Relaxed structures from a DFT study of Be on Ga's site at the intrinsic stacking fault on (111) in GaSb (F-43m)

They can include metastable forms and reference structures, such as a clean host or a free molecule. Learned potentials proposed many of the starting structures, and made any amorphous part.

A guest at one site (BeGa95Sb96, charge -1), relaxed in r2SCAN:
192
Lattice="13.009 -7.5107 0 0 15.0215 0 0 0 28.3559" pbc="T T T"
Sb 6.505 -3.756 2.643
Sb 10.84 -3.755 2.64
Sb 0 0 2.642
Sb 4.336 0 2.642
Sb 8.673 -0.001 2.644
Sb 2.169 3.756 2.641
Sb 6.505 3.756 2.64
Sb 10.84 3.755 2.644
Sb 0 7.511 2.643
Sb 4.336 7.512 2.643
Sb 8.672 7.51 2.643
Sb 2.168 11.265 2.641
Ga 8.675 -5.008 3.533
Ga 2.169 -1.253 3.531
Ga 6.505 -1.252 3.533
Ga 10.843 -1.252 3.534
Ga 0 2.505 3.53
Ga 4.338 2.504 3.53
Ga 8.672 2.503 3.534
Ga 2.169 6.259 3.533
Ga 6.504 6.259 3.533
Ga 10.842 6.259 3.533
Ga 0 10.016 3.534
Ga 4.337 10.016 3.534
Sb 8.676 -5.008 6.189
Sb 6.503 -1.251 6.188
Sb 10.844 -1.253 6.189
Sb 2.168 -1.25 6.184
Sb 0.001 2.504 6.184
Sb 4.335 2.504 6.184
Sb 8.669 2.502 6.189
Sb 2.168 6.259 6.187
Sb 6.501 6.258 6.189
Sb 10.842 6.26 6.187
Sb 0 10.019 6.19
Sb 4.336 10.019 6.189
Ga 10.846 -6.259 7.082
Ga 4.335 -2.498 7.084
Ga 8.673 -2.503 7.074
Ga 2.169 1.253 7.075
Ga 6.5 1.252 7.083
Ga 10.841 1.253 7.075
Ga 0.004 5.004 7.083
Ga 4.334 5.005 7.083
Ga 8.673 5.008 7.074
Ga 2.168 8.764 7.074
Ga 6.505 8.764 7.075
Ga 0.002 12.524 7.083
Sb 10.854 -6.263 9.734
Sb 4.333 -2.488 9.736
Sb 8.673 -2.504 9.725
Sb 6.489 1.248 9.735
Sb 2.167 1.253 9.718
Sb 10.839 1.252 9.727
Sb 0.011 4.998 9.735
Sb 4.324 4.998 9.735
Sb 8.671 5.007 9.725
Sb 2.167 8.765 9.725
Sb 6.504 8.763 9.726
Sb 0.002 12.534 9.735
Ga 6.5 -3.751 10.612
Ga 10.843 -3.755 10.618
Ga 8.666 0.003 10.612
Ga 6.503 3.755 10.618
Ga 10.845 3.76 10.612
Ga 0 7.507 10.612
Ga 4.335 7.506 10.612
Ga 8.678 7.514 10.612
Ga 2.168 11.27 10.618
Ga 0.014 0.009 10.669
Ga 4.321 0.01 10.668
Ga 2.168 3.74 10.668
Sb 10.848 -3.76 13.285
Sb 6.489 -3.742 13.28
Sb 8.653 0.006 13.28
Sb 0.139 0.081 13.328
Sb 4.195 0.081 13.328
Sb 2.167 3.594 13.328
Sb 6.495 3.751 13.285
Sb 10.854 3.768 13.28
Sb 0.002 7.492 13.28
Sb 4.331 7.492 13.28
Sb 8.69 7.517 13.28
Sb 2.167 11.276 13.285
Ga 10.896 -6.283 14.143
Ga 4.326 -2.442 14.144
Ga 6.445 1.228 14.145
Ga 0.047 4.969 14.144
Ga 4.285 4.969 14.144
Ga 0.006 12.579 14.144
Ga 8.674 -2.506 14.156
Be 2.166 1.251 14.16
Ga 10.839 1.251 14.156
Ga 8.668 5.005 14.156
Ga 2.166 8.766 14.157
Ga 6.503 8.763 14.156
Sb 2.168 1.252 16.664
Sb 10.855 -6.265 16.822
Sb 4.336 -2.489 16.823
Sb 8.674 -2.504 16.829
Sb 6.492 1.246 16.823
Sb 10.841 1.252 16.829
Sb 0.013 4.999 16.822
Sb 4.325 4.999 16.822
Sb 8.672 5.007 16.829
Sb 2.168 8.764 16.829
Sb 6.505 8.763 16.828
Sb 0.001 12.533 16.822
Ga 6.498 -3.75 17.708
Ga 10.849 -3.759 17.702
Ga 0.051 0.029 17.69
Ga 4.287 0.029 17.69
Ga 8.665 0.004 17.708
Ga 2.169 3.698 17.689
Ga 6.499 3.752 17.702
Ga 10.85 3.761 17.708
Ga 0.001 7.502 17.708
Ga 4.336 7.502 17.708
Ga 8.682 7.515 17.708
Ga 2.169 11.275 17.703
Sb 6.503 -3.755 20.365
Sb 10.844 -3.758 20.362
Sb 0.008 0.004 20.351
Sb 4.328 0.004 20.351
Sb 8.671 -0.001 20.366
Sb 2.168 3.745 20.35
Sb 6.502 3.753 20.362
Sb 10.842 3.755 20.365
Sb 0 7.508 20.365
Sb 4.336 7.509 20.365
Sb 8.674 7.51 20.365
Sb 2.168 11.268 20.363
Ga 8.675 -5.006 21.248
Ga 10.84 -1.254 21.248
Ga 2.169 -1.248 21.25
Ga 6.496 -1.247 21.241
Ga 0.004 2.501 21.249
Ga 4.333 2.501 21.249
Ga 8.672 2.504 21.248
Ga 2.169 6.248 21.241
Ga 6.506 6.256 21.248
Ga 10.85 6.263 21.241
Ga 0.002 10.014 21.249
Ga 4.335 10.014 21.248
Sb 8.673 -5.008 23.908
Sb 2.168 -1.253 23.909
Sb 6.502 -1.252 23.903
Sb 10.841 -1.253 23.908
Sb 0.001 2.502 23.908
Sb 4.337 2.502 23.909
Sb 8.673 2.503 23.908
Sb 2.169 6.255 23.903
Sb 6.505 6.258 23.908
Sb 10.844 6.259 23.903
Sb 0.001 10.013 23.908
Sb 4.336 10.013 23.908
Ga 10.842 -6.26 24.795
Ga 4.337 -2.504 24.796
Ga 8.671 -2.503 24.793
Ga 2.169 1.251 24.796
Ga 6.505 1.251 24.795
Ga 10.841 1.251 24.795
Ga 0.001 5.006 24.795
Ga 4.337 5.006 24.795
Ga 8.676 5.008 24.793
Ga 2.169 8.759 24.793
Ga 6.505 8.762 24.795
Ga 0.001 12.517 24.796
Sb 10.841 -6.26 27.453
Sb 4.337 -2.505 27.454
Sb 8.672 -2.504 27.451
Sb 2.169 1.251 27.454
Sb 6.505 1.251 27.453
Sb 10.841 1.251 27.454
Sb 0 5.007 27.453
Sb 4.337 5.007 27.453
Sb 8.675 5.007 27.451
Sb 2.169 8.76 27.451
Sb 6.505 8.762 27.453
Sb 0 12.517 27.453
Ga 6.505 -3.756 28.343
Ga 10.841 -3.755 28.34
Ga 0.001 -0.001 28.342
Ga 4.337 -0.001 28.342
Ga 8.673 -0.001 28.343
Ga 2.169 3.755 28.342
Ga 6.507 3.756 28.34
Ga 10.841 3.754 28.343
Ga 0.001 7.51 28.343
Ga 4.337 7.51 28.343
Ga 8.674 7.51 28.342
Ga 2.169 11.264 28.341

A guest at one site (BeGa95Sb96, charge -1), relaxed in r2SCAN:
192
Lattice="13.009 -7.5107 0 0 15.0215 0 0 0 28.3559" pbc="T T T"
Sb 10.843 -3.757 2.648
Sb 0 0 2.647
Sb 4.335 -0.001 2.648
Sb 8.673 0 2.645
Sb 2.167 3.754 2.648
Sb 10.842 3.757 2.648
Sb 4.336 7.51 2.645
Sb 8.675 7.51 2.648
Sb 2.168 11.268 2.648
Sb 6.509 -3.758 2.65
Sb 6.5 3.753 2.65
Sb 0 7.516 2.65
Ga 8.679 -5.01 3.546
Ga 2.168 -1.251 3.542
Ga 6.505 -1.252 3.535
Ga 10.842 -1.252 3.535
Ga 0.001 2.502 3.542
Ga 4.332 2.501 3.547
Ga 8.673 2.504 3.535
Ga 2.168 6.259 3.535
Ga 6.505 6.258 3.535
Ga 10.843 6.259 3.542
Ga 0.001 10.02 3.546
Ga 4.337 10.015 3.535
Sb 8.688 -5.016 6.201
Sb 6.503 -1.253 6.187
Sb 10.843 -1.254 6.188
Sb 2.158 -1.246 6.193
Sb 0 2.49 6.193
Sb 4.322 2.494 6.201
Sb 8.673 2.505 6.187
Sb 2.167 6.257 6.187
Sb 6.507 6.258 6.188
Sb 10.852 6.264 6.193
Sb 0 10.031 6.201
Sb 4.336 10.016 6.188
Ga 10.85 -6.264 7.13
Ga 4.328 -2.499 7.073
Ga 8.672 -2.507 7.07
Ga 2.16 1.246 7.13
Ga 6.503 1.254 7.07
Ga 10.845 1.252 7.07
Ga 0.001 4.995 7.072
Ga 4.338 5.004 7.07
Ga 8.683 5.012 7.073
Ga 2.166 8.763 7.07
Ga 6.507 8.765 7.07
Ga 0.001 12.527 7.13
Sb 4.328 -2.5 9.724
Sb 8.688 -2.517 9.722
Sb 6.486 1.244 9.722
Sb 10.845 1.27 9.722
Sb 0 4.996 9.724
Sb 4.321 4.994 9.722
Sb 8.681 5.011 9.724
Sb 2.166 8.781 9.722
Sb 6.523 8.755 9.722
Sb 10.982 -6.341 9.772
Sb 2.028 1.17 9.772
Sb 0 12.679 9.772
Ga 6.502 -3.754 10.592
Ga 10.851 -3.817 10.581
Be 0.001 0 10.601
Ga 4.28 0.022 10.582
Ga 8.674 0 10.594
Ga 2.159 3.694 10.582
Ga 6.508 3.756 10.592
Ga 10.89 3.793 10.582
Ga 0.001 7.507 10.592
Ga 4.338 7.51 10.594
Ga 8.731 7.532 10.581
Ga 2.121 11.304 10.581
Sb 0 -0.001 13.108
Sb 6.503 -3.756 13.266
Sb 10.841 -3.77 13.261
Sb 4.324 0.006 13.261
Sb 8.673 -0.001 13.268
Sb 2.168 3.741 13.261
Sb 6.505 3.755 13.266
Sb 10.852 3.762 13.261
Sb 0 7.509 13.266
Sb 4.336 7.51 13.268
Sb 8.685 7.516 13.261
Sb 2.156 11.273 13.261
Ga 2.119 1.223 14.134
Ga -0.001 4.998 14.144
Ga 8.678 5.01 14.144
Ga 10.888 8.733 14.134
Ga 4.329 12.52 14.144
Ga -0.001 12.573 14.134
Ga 8.679 -2.51 14.151
Ga 6.496 1.247 14.151
Ga 10.841 1.259 14.151
Ga 4.329 5.001 14.151
Ga 2.166 8.77 14.151
Ga 6.512 8.758 14.152
Sb 10.85 -6.263 16.811
Sb 4.337 -2.503 16.82
Sb 8.676 -2.505 16.825
Sb 2.161 1.247 16.812
Sb 6.503 1.251 16.825
Sb 10.842 1.255 16.825
Sb 0.001 5.007 16.82
Sb 4.335 5.006 16.825
Sb 8.674 5.008 16.82
Sb 2.169 8.766 16.825
Sb 6.508 8.762 16.826
Sb 0.001 12.528 16.811
Ga 6.505 -3.754 17.712
Ga 10.845 -3.762 17.708
Ga 0.001 0.001 17.72
Ga 4.33 0.001 17.708
Ga 8.674 0.001 17.713
Ga 2.166 3.749 17.708
Ga 6.507 3.757 17.712
Ga 10.847 3.762 17.708
Ga 0.002 7.51 17.712
Ga 4.338 7.511 17.713
Ga 8.682 7.512 17.708
Ga 2.165 11.273 17.708
Sb 6.504 -3.755 20.369
Sb 10.842 -3.757 20.366
Sb 0 0 20.374
Sb 4.334 0 20.366
Sb 8.673 0 20.37
Sb 2.167 3.754 20.366
Sb 6.505 3.756 20.369
Sb 10.842 3.757 20.366
Sb 0 7.51 20.369
Sb 4.336 7.511 20.37
Sb 8.675 7.511 20.366
Sb 2.167 11.268 20.366
Ga 8.673 -5.007 21.254
Ga 2.168 -1.251 21.258
Ga 6.503 -1.25 21.255
Ga 10.841 -1.253 21.255
Ga 0 2.504 21.258
Ga 4.336 2.504 21.254
Ga 8.675 2.505 21.255
Ga 2.168 6.258 21.255
Ga 6.506 6.26 21.255
Ga 10.841 6.26 21.258
Ga 0 10.015 21.254
Ga 4.335 10.016 21.255
Sb 8.673 -5.007 23.912
Sb 2.169 -1.252 23.916
Sb 6.504 -1.251 23.913
Sb 10.841 -1.252 23.913
Sb 0 2.505 23.916
Sb 4.336 2.504 23.912
Sb 8.673 2.504 23.913
Sb 2.168 6.259 23.913
Sb 6.505 6.26 23.913
Sb 10.84 6.259 23.916
Sb 0 10.015 23.912
Sb 4.336 10.015 23.913
Ga 10.841 -6.258 24.803
Ga 4.337 -2.503 24.805
Ga 8.673 -2.503 24.802
Ga 2.169 1.253 24.803
Ga 6.505 1.253 24.802
Ga 10.841 1.252 24.802
Ga 0 5.008 24.805
Ga 4.337 5.008 24.802
Ga 8.672 5.007 24.805
Ga 2.168 8.763 24.802
Ga 6.505 8.764 24.802
Ga 0 12.518 24.803
Sb 10.841 -6.259 27.459
Sb 4.338 -2.504 27.461
Sb 8.673 -2.504 27.458
Sb 2.168 1.252 27.459
Sb 6.504 1.252 27.458
Sb 10.841 1.252 27.458
Sb 0 5.009 27.461
Sb 4.336 5.007 27.458
Sb 8.671 5.007 27.461
Sb 2.168 8.763 27.458
Sb 6.505 8.763 27.458
Sb 0 12.518 27.459
Ga 10.841 -3.755 28.35
Ga 0 0 28.349
Ga 4.337 0.001 28.35
Ga 8.673 0 28.347
Ga 2.169 3.756 28.349
Ga 10.841 3.756 28.35
Ga 4.337 7.511 28.347
Ga 8.673 7.511 28.35
Ga 2.168 11.266 28.349
Ga 6.507 -3.756 28.351
Ga 6.503 3.755 28.351
Ga 0 7.513 28.351

A guest at one site (BeGa95Sb96, charge -1), relaxed in r2SCAN:
192
Lattice="13.009 -7.5107 0 0 15.0215 0 0 0 28.3559" pbc="T T T"
Sb 6.504 -3.754 2.635
Sb 10.842 -3.755 2.636
Sb 0.001 0 2.637
Sb 4.338 0 2.636
Sb 8.674 0 2.639
Sb 2.17 3.756 2.636
Sb 6.508 3.757 2.635
Sb 10.842 3.755 2.636
Sb 0.001 7.509 2.635
Sb 4.338 7.511 2.639
Sb 8.674 7.511 2.636
Sb 2.169 11.266 2.636
Ga 8.673 -5.006 3.523
Ga 2.17 -1.251 3.525
Ga 6.506 -1.251 3.527
Ga 10.843 -1.252 3.527
Ga 0.002 2.505 3.525
Ga 4.339 2.505 3.523
Ga 8.674 2.504 3.527
Ga 2.17 6.259 3.527
Ga 6.507 6.259 3.527
Ga 10.842 6.259 3.525
Ga 0.001 10.013 3.523
Ga 4.338 10.015 3.527
Sb 8.672 -5.007 6.179
Sb 2.168 -1.252 6.181
Sb 6.504 -1.252 6.184
Sb 10.842 -1.252 6.184
Sb 0 2.504 6.181
Sb 4.337 2.504 6.18
Sb 8.672 2.504 6.184
Sb 2.168 6.259 6.184
Sb 6.505 6.258 6.184
Sb 10.841 6.259 6.181
Sb 0 10.013 6.18
Sb 4.337 10.015 6.184
Ga 10.84 -6.258 7.069
Ga 4.335 -2.503 7.075
Ga 8.674 -2.504 7.073
Ga 2.17 1.253 7.069
Ga 6.504 1.252 7.073
Ga 10.841 1.253 7.073
Ga 0.001 5.006 7.075
Ga 4.336 5.007 7.073
Ga 8.674 5.008 7.075
Ga 2.168 8.764 7.073
Ga 6.506 8.763 7.073
Ga 0 12.517 7.069
Sb 10.84 -6.26 9.721
Sb 4.332 -2.503 9.729
Sb 8.674 -2.506 9.727
Sb 2.166 1.251 9.721
Sb 6.5 1.25 9.727
Sb 10.84 1.254 9.727
Sb -0.001 5.003 9.728
Sb 4.333 5.005 9.727
Sb 8.674 5.008 9.729
Sb 2.166 8.765 9.727
Sb 6.506 8.761 9.727
Sb -0.001 12.519 9.721
Ga 6.503 -3.755 10.617
Ga 10.841 -3.761 10.626
Ga 0 0 10.616
Ga 4.331 0.001 10.626
Ga 8.672 0 10.617
Ga 2.167 3.75 10.626
Ga 6.505 3.756 10.617
Ga 10.844 3.758 10.626
Ga -0.001 7.509 10.617
Ga 4.336 7.511 10.617
Ga 8.677 7.512 10.626
Ga 2.163 11.269 10.626
Sb 10.841 -3.772 13.294
Sb 4.32 0.005 13.295
Sb 8.671 -0.001 13.285
Sb 13.007 -0.003 13.284
Sb 2.164 3.739 13.295
Sb 6.504 3.755 13.284
Sb 10.851 3.764 13.294
Sb 4.334 7.51 13.285
Sb 8.685 7.515 13.294
Sb 13.007 7.509 13.275
Sb 2.154 11.274 13.294
Sb 6.501 11.266 13.284
Ga 8.674 -2.509 14.175
Ga 13.006 -2.508 14.18
Ga 2.15 1.241 14.232
Ga 6.497 1.248 14.175
Ga 10.839 1.255 14.175
Ga 4.33 5.002 14.175
Ga 8.672 5.007 14.181
Ga 13.006 5.023 14.232
Ga 2.165 8.766 14.175
Ga 6.507 8.759 14.175
Ga 10.854 8.752 14.231
Ga 4.332 12.518 14.181
Sb 4.326 -2.498 16.847
Sb 8.686 -2.517 16.842
Sb 6.487 1.247 16.842
Sb 10.846 1.269 16.842
Sb 0 4.995 16.847
Sb 4.323 4.994 16.842
Sb 8.683 5.013 16.847
Sb 2.164 8.78 16.842
Sb 6.522 8.757 16.842
Sb 10.98 -6.34 16.891
Sb 2.029 1.171 16.892
Sb 0 12.679 16.892
Ga 6.5 -3.752 17.714
Ga 10.848 -3.817 17.702
Be 0.001 0 17.718
Ga 4.281 0.025 17.702
Ga 8.673 0 17.713
Ga 2.163 3.694 17.702
Ga 6.511 3.759 17.715
Ga 10.892 3.792 17.702
Ga 0.001 7.504 17.715
Ga 4.337 7.511 17.713
Ga 8.73 7.536 17.701
Ga 2.119 11.302 17.702
Sb 0 0 20.198
Sb 6.507 -3.757 20.371
Sb 10.851 -3.764 20.363
Sb 4.324 -0.005 20.363
Sb 8.673 -0.001 20.369
Sb 2.159 3.746 20.363
Sb 6.503 3.754 20.371
Sb 10.844 3.768 20.363
Sb 0.001 7.512 20.371
Sb 4.337 7.51 20.369
Sb 8.686 7.506 20.362
Sb 2.166 11.279 20.363
Ga 8.681 -5.012 21.243
Ga 10.842 -1.261 21.243
Ga 2.118 -1.222 21.22
Ga 6.497 -1.248 21.243
Ga 0.001 2.445 21.22
Ga 4.33 2.499 21.243
Ga 8.681 2.508 21.243
Ga 2.169 6.25 21.243
Ga 6.514 6.263 21.243
Ga 10.892 6.288 21.22
Ga 0.001 10.022 21.243
Ga 4.329 10.019 21.243
Sb 8.676 -5.008 23.904
Sb 6.504 -1.251 23.904
Sb 10.842 -1.254 23.903
Sb 2.161 -1.247 23.885
Sb 0.001 2.494 23.885
Sb 4.336 2.502 23.905
Sb 8.675 2.505 23.903
Sb 2.169 6.257 23.904
Sb 6.508 6.26 23.903
Sb 10.85 6.264 23.886
Sb 0.001 10.016 23.905
Sb 4.336 10.015 23.903
Ga 10.847 -6.261 24.787
Ga 4.328 -2.498 24.779
Ga 8.673 -2.504 24.788
Ga 2.166 1.25 24.787
Ga 6.506 1.253 24.789
Ga 10.844 1.251 24.788
Ga 0.002 4.996 24.779
Ga 4.34 5.007 24.788
Ga 8.684 5.013 24.779
Ga 2.169 8.762 24.789
Ga 6.506 8.764 24.788
Ga 0.002 12.523 24.787
Sb 10.843 -6.259 27.447
Sb 4.335 -2.501 27.441
Sb 8.674 -2.503 27.448
Sb 2.169 1.252 27.447
Sb 6.507 1.252 27.448
Sb 10.843 1.251 27.448
Sb 0.002 5.004 27.441
Sb 4.339 5.008 27.448
Sb 8.678 5.009 27.441
Sb 2.17 8.762 27.448
Sb 6.506 8.763 27.448
Sb 0.002 12.519 27.447
Ga 6.504 -3.753 28.332
Ga 10.843 -3.755 28.334
Ga 0.002 0.001 28.336
Ga 4.338 0.001 28.334
Ga 8.675 0.001 28.337
Ga 2.17 3.755 28.334
Ga 6.51 3.758 28.332
Ga 10.843 3.756 28.334
Ga 0.002 7.508 28.332
Ga 4.339 7.511 28.336
Ga 8.675 7.511 28.333
Ga 2.17 11.267 28.334

A guest at one site (BeGa95Sb96, charge -1), relaxed in r2SCAN:
192
Lattice="13.009 -7.5107 0 0 15.0215 0 0 0 28.3559" pbc="T T T"
Sb 6.504 -3.754 2.626
Sb 10.843 -3.756 2.626
Sb 0.008 0.005 2.609
Sb 4.329 0.005 2.609
Sb 8.672 0.001 2.626
Sb 2.169 3.746 2.609
Sb 6.503 3.754 2.626
Sb 10.842 3.757 2.626
Sb 0.001 7.51 2.626
Sb 4.337 7.51 2.626
Sb 8.675 7.512 2.626
Sb 2.169 11.269 2.626
Ga 8.674 -5.005 3.511
Ga 10.841 -1.252 3.511
Ga 2.169 -1.247 3.51
Ga 6.496 -1.246 3.502
Ga 0.005 2.502 3.51
Ga 4.333 2.502 3.51
Ga 8.673 2.506 3.511
Ga 2.169 6.249 3.502
Ga 6.506 6.258 3.511
Ga 10.851 6.265 3.502
Ga 0.002 10.015 3.511
Ga 4.336 10.015 3.511
Sb 8.671 -5.007 6.171
Sb 2.167 -1.251 6.17
Sb 6.5 -1.25 6.165
Sb 10.839 -1.252 6.171
Sb -0.001 2.503 6.17
Sb 4.334 2.503 6.17
Sb 8.671 2.504 6.171
Sb 13.007 2.503 6.171
Sb 2.167 6.256 6.164
Sb 6.503 6.259 6.171
Sb 10.842 6.26 6.165
Sb 4.335 10.014 6.171
Ga 10.84 -6.259 7.057
Ga 4.335 -2.503 7.057
Ga 8.669 -2.502 7.055
Ga 2.167 1.252 7.059
Ga 6.503 1.252 7.057
Ga 10.84 1.252 7.059
Ga -0.001 5.007 7.057
Ga 4.335 5.007 7.057
Ga 8.674 5.009 7.055
Ga 2.167 8.76 7.055
Ga 6.503 8.763 7.059
Ga -0.001 12.519 7.057
Sb 4.335 -2.503 9.714
Sb 8.67 -2.503 9.712
Sb 13.007 -2.503 9.714
Sb 2.166 1.252 9.715
Sb 6.503 1.252 9.714
Sb 10.839 1.252 9.715
Sb 4.334 5.008 9.714
Sb 8.672 5.008 9.712
Sb 13.007 5.007 9.714
Sb 2.166 8.762 9.712
Sb 6.503 8.763 9.715
Sb 10.839 8.762 9.714
Ga 13.007 -7.511 10.608
Ga 6.503 -3.754 10.608
Ga 10.839 -3.755 10.606
Ga 4.335 0 10.608
Ga 8.671 0 10.608
Ga 2.167 3.756 10.608
Ga 6.503 3.756 10.606
Ga 10.839 3.756 10.608
Ga -0.001 7.511 10.607
Ga 4.335 7.511 10.608
Ga 8.672 7.511 10.608
Ga 2.167 11.266 10.606
Sb 13.008 -7.511 13.279
Sb 6.503 -3.755 13.279
Sb 10.84 -3.756 13.277
Sb 4.335 0 13.279
Sb 8.671 -0.001 13.279
Sb 2.167 3.755 13.279
Sb 6.502 3.755 13.277
Sb 10.839 3.756 13.279
Sb -0.001 7.511 13.279
Sb 4.334 7.511 13.279
Sb 8.671 7.51 13.279
Sb 2.167 11.266 13.277
Ga 8.672 -2.505 14.178
Ga 13.007 -2.504 14.177
Ga 2.166 1.251 14.178
Ga 6.502 1.251 14.177
Ga 10.839 1.251 14.175
Ga 4.334 5.006 14.177
Ga 8.669 5.006 14.178
Ga 13.007 5.007 14.177
Ga 2.166 8.764 14.178
Ga 6.502 8.762 14.175
Ga 10.839 8.762 14.177
Ga 4.334 12.517 14.177
Sb 10.844 -6.26 16.845
Sb 4.337 -2.502 16.845
Sb 8.679 -2.506 16.847
Sb 2.169 1.251 16.845
Sb 6.504 1.251 16.845
Sb 10.842 1.252 16.843
Sb 0.003 5.006 16.845
Sb 4.336 5.006 16.845
Sb 8.669 5.004 16.847
Sb 2.169 8.768 16.847
Sb 6.506 8.762 16.843
Sb 0.002 12.52 16.845
Ga 6.506 -3.755 17.736
Ga 10.848 -3.758 17.747
Ga 0.003 0.001 17.744
Ga 4.337 0.001 17.744
Ga 8.674 0 17.735
Ga 2.17 3.754 17.744
Ga 6.501 3.753 17.747
Ga 10.842 3.756 17.735
Ga 0.002 7.511 17.735
Ga 4.337 7.511 17.735
Ga 8.675 7.51 17.736
Ga 2.17 11.272 17.747
Sb 6.506 -3.754 20.386
Sb 10.857 -3.765 20.399
Sb 0.012 0.005 20.393
Sb 4.327 0.005 20.393
Sb 8.672 -0.001 20.386
Sb 2.17 3.742 20.393
Sb 6.491 3.746 20.4
Sb 10.843 3.757 20.386
Sb 0.003 7.508 20.386
Sb 4.336 7.509 20.386
Sb 8.676 7.509 20.386
Sb 2.17 11.283 20.399
Ga 8.677 -5.005 21.268
Ga 10.842 -1.255 21.268
Ga 2.17 -1.243 21.329
Ga 6.498 -1.247 21.271
Ga 0.01 2.498 21.329
Ga 4.33 2.498 21.329
Ga 8.672 2.506 21.268
Ga 2.17 6.248 21.271
Ga 6.507 6.255 21.268
Ga 10.852 6.264 21.271
Ga 0.005 10.014 21.268
Ga 4.335 10.015 21.268
Sb 8.693 -5.013 23.921
Sb 10.857 -1.264 23.921
Sb 6.496 -1.246 23.925
Sb 8.657 2.497 23.921
Sb 2.17 6.247 23.924
Sb 6.493 6.246 23.921
Sb 10.853 6.265 23.925
Sb 0.007 10.033 23.921
Sb 4.335 10.032 23.921
Sb 2.171 -1.091 23.974
Sb 0.142 2.422 23.974
Sb 4.2 2.423 23.974
Ga 10.9 -6.235 24.778
Ga 4.29 -2.467 24.778
Ga 8.671 -2.5 24.788
Be 2.172 1.252 24.797
Ga 6.451 1.276 24.778
Ga 10.844 1.252 24.789
Ga 0.01 4.946 24.778
Ga 4.332 4.947 24.778
Ga 8.68 5.01 24.788
Ga 2.171 8.757 24.788
Ga 6.508 8.762 24.789
Ga 0.052 12.555 24.778
Sb 2.17 1.252 27.28
Sb 10.855 -6.264 27.441
Sb 4.336 -2.491 27.441
Sb 8.676 -2.505 27.448
Sb 6.494 1.247 27.441
Sb 10.843 1.252 27.447
Sb 0.012 4.999 27.441
Sb 4.328 4.999 27.441
Sb 8.673 5.006 27.448
Sb 2.17 8.764 27.447
Sb 6.506 8.763 27.447
Sb 0.003 12.53 27.441
Ga 6.499 -3.75 28.322
Ga 10.85 -3.759 28.321
Ga 0.052 0.029 28.3
Ga 4.289 0.029 28.3
Ga 8.667 0.004 28.322
Ga 2.17 3.698 28.3
Ga 6.5 3.751 28.321
Ga 10.85 3.76 28.321
Ga 0.003 7.502 28.322
Ga 4.338 7.502 28.322
Ga 8.683 7.515 28.322
Ga 2.17 11.274 28.321
